Relaxed structures from a DFT study of atomic H adsorbed on hydroxylated bixbyite In2O3(111), with 3.4 bridging OH per nm²

They can include metastable forms and reference structures, such as a clean host or a free molecule. Learned potentials proposed many of the starting structures, and made any amorphous part.

A slab (H13In48O78, net moment 1 μB), relaxed in r2SCAN+rVV10 with the first 49 atoms held:
139
Lattice="14.3236 0 0 -7.1618 12.4046 0 0 0 28" pbc="T T F"
H 4.276 0.312 5.001
H 11.913 3.546 5
H 5.291 8.563 5
H 0.086 6.326 5.257
H -1.729 9.163 5.256
H 1.632 9.319 5.257
O 4.125 0.157 5.938
O 12.12 3.493 5.937
O 5.232 8.755 5.94
O -0.043 6.332 6.211
O 1.694 9.202 6.211
O -1.659 9.272 6.21
O 3.449 5.996 6.622
O -3.696 6.417 6.621
O 0.241 12.394 6.621
O 8.838 3.029 6.812
O 5.363 3.233 6.812
O 7.277 6.14 6.812
O 10.528 0.131 6.859
O 2.008 3.218 6.858
O 8.942 9.053 6.859
In -1.904 5.331 7.169
In 3.492 8.091 7.17
In -1.595 11.385 7.169
In 3.666 1.933 7.328
In 7.031 1.986 7.265
In 10.812 2.209 7.328
In 9.084 5.096 7.264
In 5.364 5.319 7.264
In 7 8.26 7.328
In -0.003 8.269 7.389
In 1.7 5.216 7.525
In -3.497 8.32 7.525
In 1.79 11.269 7.525
In 0.347 2.245 7.673
In -5.394 10.978 7.673
In 5.04 11.583 7.672
O 1.87 0.644 7.817
O 12.826 1.298 7.816
O 6.782 10.46 7.818
O -0.257 4.351 8.133
O 3.517 10.007 8.134
O -3.268 10.448 8.133
O 5.279 0.783 8.196
O 11.002 4.181 8.196
O 5.197 7.437 8.195
O -1.653 7.294 8.305
O 1.667 7.327 8.305
O -0.021 10.185 8.306
O 7.316 2.241 9.329
O 5.444 4.948 9.333
O 8.728 5.225 9.337
O 10.557 1.848 9.535
O 3.482 2.343 9.534
O 7.442 8.208 9.543
O 1.941 4.888 9.701
O -3.91 8.283 9.712
O 1.958 11.652 9.688
O 0.291 2.024 9.857
O -5.56 11.134 9.869
O 5.271 11.64 9.861
In 2.057 0.873 10.165
In 5.423 1.285 10.203
In 12.54 1.346 10.168
In 10.504 4.06 10.211
In 5.554 7.065 10.199
In 6.892 10.179 10.158
In 0 4.141 10.316
In 7.164 4.127 10.343
In -3.559 10.341 10.299
In 3.563 10.342 10.293
In 1.785 6.931 10.449
In 0.271 10.494 10.445
In 8.765 1.202 10.461
In 3.816 4.213 10.468
In 8.898 6.998 10.489
In -2.058 7.388 10.454
O -0.296 6.257 10.803
O 1.892 9.026 10.785
O -1.59 9.516 10.78
O 5.19 9.042 10.947
O -3.255 12.385 10.945
O -1.936 3.394 10.966
O 6.877 0.048 11.143
O 3.764 6.432 11.15
O 10.81 5.958 11.177
O 5.609 3.043 11.383
O 8.887 3.34 11.382
O 6.987 6.019 11.371
O 12.667 0.917 12.319
O 1.662 0.95 12.326
O 7.192 10.383 12.39
O 9.138 0.854 12.467
O 0.279 3.942 12.503
O 3.346 4.071 12.481
O 8.908 7.481 12.546
O -3.838 10.21 12.488
O 3.578 10.684 12.477
O 1.504 6.987 12.838
O 0.384 10.221 12.819
O -1.873 7.628 12.871
In -1.723 9.698 12.945
In -0.338 6.032 12.979
In 2.105 9.083 12.961
In -1.676 3.048 13.121
In 5.298 9.477 13.056
In -3.635 12.363 13.099
In -7.149 12.386 13.22
In 7.338 0.011 13.336
In 3.5 6.054 13.33
In 8.987 2.918 13.447
In 7.323 6.137 13.419
In -3.658 6.334 13.359
In 10.84 0.184 13.467
In 1.901 2.931 13.476
In 5.242 3.153 13.455
In 8.846 9.336 13.473
O -1.991 5.047 13.799
O 3.821 8.162 13.794
O -1.772 11.614 13.798
O 7.063 2.123 13.908
O 9.011 5.007 13.915
O 5.483 5.237 13.931
O 3.68 1.839 14.06
O 10.916 2.255 14.058
O 6.837 8.223 14.198
O 0.045 1.915 14.418
O -5.498 11.369 14.439
O 5.463 11.424 14.41
O 2.193 4.785 14.716
O 1.948 11.91 14.717
O -4.266 8.047 14.765
H 6.493 8.134 15.097
H -0.099 1.936 15.371
H 5.5 11.33 15.368
H -5.409 11.502 15.389
H -3.767 8.309 15.544
H 1.885 12.156 15.645
H 2.396 4.737 15.655
